Relaxed structures: Fm-3m Mg2Ge(110) on Pa-3 MgSe2(110)

2 cells of Mg2Ge(110) on 1 of MgSe2(110), with [001] along [001]; the film is strained by +1.6% and +1.6% in the plane and −0.6% along its normal. The learned potential PET-MAD placed the film on the substrate, for up to three pairs of terminations. DFT then relaxed up to 6 Å on each side of the interface, with the rest of the substrate held and the rest of the film rigid, and the same atoms of each slab alone.

The interface (20 Ge, 56 Mg and 32 Se atoms), relaxed in r2SCAN+rVV10:
108
Lattice="6.4411 0 0 0 9.1091 0 0 0 53.76" pbc="T T F"
Se 5.458 2.262 7.159
Se 5.722 5.902 8.097
Se 0.795 7.771 8.162
Mg 3.246 2.304 8.503
Mg 3.304 6.923 8.58
Se 0.571 2.331 8.984
Se 3.967 0.098 9.57
Mg 6.397 4.597 10.368
Mg 0.112 9.101 10.413
Se 2.466 5.49 10.536
Se 3.917 3.616 10.61
Se 2.553 9.108 11.509
Se 5.768 6.844 11.775
Se 5.755 1.307 12.767
Mg 3.22 2.277 12.767
Se 0.686 3.248 12.767
Mg 3.22 6.832 12.767
Se 0.686 6.832 13.738
Se 3.907 4.554 14.074
Mg 0 0 15.045
Se 2.534 0.97 15.045
Mg 0 4.554 15.045
Se 3.907 8.139 15.045
Se 2.534 4.554 16.015
Se 5.755 2.277 16.352
Mg 3.22 2.277 17.322
Se 5.755 5.862 17.322
Mg 3.22 6.832 17.322
Se 0.686 7.802 17.322
Se 0.686 2.277 18.292
Se 3.907 0 18.629
Se 3.901 3.575 19.548
Se 2.503 5.492 19.548
Mg 6.418 4.537 19.617
Mg 0.033 9.106 19.573
Se 2.574 0.003 20.61
Se 5.708 6.87 20.832
Mg 3.196 6.724 21.801
Se 5.761 1.294 21.853
Mg 3.315 2.387 21.893
Se 0.763 3.182 21.904
Se 0.63 6.928 22.783
Se 3.815 4.619 23.169
Mg 6.216 4.654 23.866
Mg 5.938 8.946 24.074
Se 3.404 7.886 24.409
Se 3.097 1.209 24.495
Se 1.873 4.499 25.433
Mg 1.468 2.095 26.518
Mg 4.7 2.101 26.514
Mg 1.551 6.907 26.474
Ge 6.028 4.46 26.646
Mg 4.772 6.858 26.604
Ge 6.359 9.041 26.676
Ge 3.062 2.232 28.78
Mg 1.383 4.496 28.755
Ge 3.059 6.755 28.778
Mg 1.497 9.052 28.849
Mg 4.669 9.056 28.828
Mg 4.615 4.483 28.923
Mg 1.45 2.231 31.038
Mg 1.446 6.757 31.04
Mg 4.677 2.208 31.056
Ge 6.286 4.494 31.082
Mg 4.68 6.778 31.053
Ge 6.284 9.048 31.056
Ge 3.059 2.216 33.29
Mg 1.45 4.494 33.291
Mg 4.663 4.493 33.29
Ge 3.059 6.77 33.29
Mg 1.45 9.048 33.291
Mg 4.663 9.047 33.29
Mg 1.443 2.216 35.518
Mg 4.671 2.216 35.519
Ge 6.279 4.493 35.518
Mg 1.443 6.77 35.518
Mg 4.671 6.771 35.519
Ge 6.279 9.047 35.518
Ge 3.059 2.216 37.746
Mg 1.45 4.494 37.747
Mg 4.663 4.493 37.746
Ge 3.059 6.77 37.746
Mg 1.45 9.048 37.747
Mg 4.663 9.047 37.746
Mg 1.443 2.216 39.974
Mg 4.671 2.216 39.975
Ge 6.279 4.493 39.974
Mg 1.443 6.77 39.974
Mg 4.671 6.771 39.975
Ge 6.279 9.047 39.974
Ge 3.059 2.216 42.202
Mg 1.45 4.494 42.203
Mg 4.663 4.493 42.202
Ge 3.059 6.77 42.202
Mg 1.45 9.048 42.203
Mg 4.663 9.047 42.202
Mg 1.464 2.214 44.45
Mg 1.464 6.769 44.45
Mg 4.646 2.215 44.451
Ge 6.277 4.492 44.488
Mg 4.646 6.769 44.451
Ge 6.277 9.047 44.488
Mg 1.594 4.489 46.575
Mg 4.514 4.491 46.576
Mg 1.594 9.043 46.575
Mg 4.514 9.045 46.576
Ge 3.056 2.209 46.669
Ge 3.056 6.764 46.669

The strained slab of Fm-3m Mg2Ge(110) alone (20 Ge and 40 Mg atoms), relaxed in r2SCAN+rVV10:
60
Lattice="6.4411 0 0 0 9.1091 0 0 0 33.6" pbc="T T F"
Ge 6.288 4.485 6.724
Ge 6.288 9.039 6.724
Mg 1.31 2.208 6.853
Mg 4.825 2.207 6.853
Mg 1.31 6.762 6.853
Mg 4.825 6.762 6.853
Ge 3.068 2.208 8.938
Ge 3.068 6.763 8.938
Mg 1.435 4.486 8.978
Mg 4.702 4.486 8.978
Mg 1.435 9.04 8.978
Mg 4.702 9.04 8.978
Mg 1.442 2.21 11.215
Mg 4.697 2.21 11.214
Ge 6.29 4.488 11.245
Mg 1.442 6.765 11.215
Mg 4.697 6.765 11.214
Ge 6.29 9.042 11.245
Ge 3.071 2.212 13.448
Mg 1.462 4.49 13.448
Mg 4.675 4.489 13.447
Ge 3.071 6.767 13.448
Mg 1.462 9.045 13.448
Mg 4.675 9.044 13.447
Mg 1.455 2.212 15.675
Mg 4.682 2.213 15.676
Ge 6.291 4.489 15.676
Mg 1.455 6.767 15.675
Mg 4.682 6.767 15.676
Ge 6.291 9.044 15.676
Ge 3.071 2.212 17.904
Mg 1.462 4.49 17.904
Mg 4.675 4.489 17.903
Ge 3.071 6.767 17.904
Mg 1.462 9.045 17.904
Mg 4.675 9.044 17.903
Mg 1.455 2.212 20.131
Mg 4.682 2.213 20.132
Ge 6.291 4.489 20.132
Mg 1.455 6.767 20.131
Mg 4.682 6.767 20.132
Ge 6.291 9.044 20.132
Ge 3.071 2.212 22.36
Mg 1.462 4.49 22.36
Mg 4.675 4.489 22.359
Ge 3.071 6.767 22.36
Mg 1.462 9.045 22.36
Mg 4.675 9.044 22.359
Mg 1.476 2.211 24.607
Mg 4.658 2.212 24.608
Ge 6.289 4.489 24.645
Mg 1.476 6.765 24.607
Mg 4.658 6.766 24.608
Ge 6.289 9.043 24.645
Mg 1.606 4.485 26.733
Mg 4.526 4.487 26.733
Mg 1.606 9.04 26.733
Mg 4.526 9.042 26.733
Ge 3.068 2.206 26.827
Ge 3.068 6.761 26.827
